Relaxed surfaces of Zr7C9Hf3SbTl (P3m1)

Miller indices refer to the conventional cell with roughly a = 3.3 Å, c = 63.1 Å. A slab's termination, or an adsorbate's site, needn't be the most stable one. Unless it was free, the lattice is the bulk crystal's, which may come from another functional.

A (0001) slab (18 C, 6 Hf, 2 Sb, 2 Tl and 14 Zr atoms), relaxed in r2SCAN with the first 37 atoms held:
42
Lattice="3.3321 0 0 -1.6661 2.8857 0 0 0 75.6137" pbc="T T F"
Zr 0 0 12.915
C 1.666 0.962 14.073
Zr 0 1.924 15.56
C 0 0 16.853
Zr 1.666 0.962 18.233
C 0 1.924 19.59
Hf 0 0 20.905
C 1.666 0.962 22.236
Zr 0 1.924 23.588
C 0 0 24.961
Hf 1.666 0.962 26.279
C 0 1.924 27.609
Hf 0 0 28.938
C 1.666 0.962 30.26
Zr 0 1.924 31.616
C 0 0 32.994
Zr 1.666 0.962 34.302
C 0 1.924 35.754
Zr 0 0 36.949
Sb 1.666 0.962 39.295
Zr 0 0 41.64
C 0 1.924 42.836
Zr 1.666 0.962 44.286
C 0 0 45.597
Zr 0 1.924 46.972
C 1.666 0.962 48.332
Hf 0 0 49.65
C 0 1.924 50.985
Hf 1.666 0.962 52.31
C 0 0 53.634
Zr 0 1.924 55.001
C 1.666 0.962 56.361
Hf 0 0 57.687
C 0 1.924 59.009
Zr 1.666 0.962 60.363
C 0 0 61.746
Zr 0 1.924 63.046
Tl 1.666 0.962 7.603
Tl 0 1.924 10.369
C 1.666 0.962 64.516
Zr 0 0 65.702
Sb 0 1.924 68.141
